Relaxed crystal structures

Hf2Ti3Ge3 (P63/mcm), relaxed in r2SCAN:
{"group": "P6_3/mcm", "cell": {"a": 7.722, "c": 5.472}, "sites": [["Ti", "6g", 0.2571, 0, 0.25], ["Hf", "4d", "1/3", "2/3", 0], ["Ge", "6g", 0.6213, 0, 0.25]]}

Hf3Ti2Ge3 (P63/mcm), relaxed in PBEsol:
{"group": "P6_3/mcm", "cell": {"a": 7.755, "c": 5.284}, "sites": [["Hf", "6g", 0.2494, 0, 0.25], ["Ti", "4d", "1/3", "2/3", 0], ["Ge", "6g", 0.603, 0, 0.25]]}
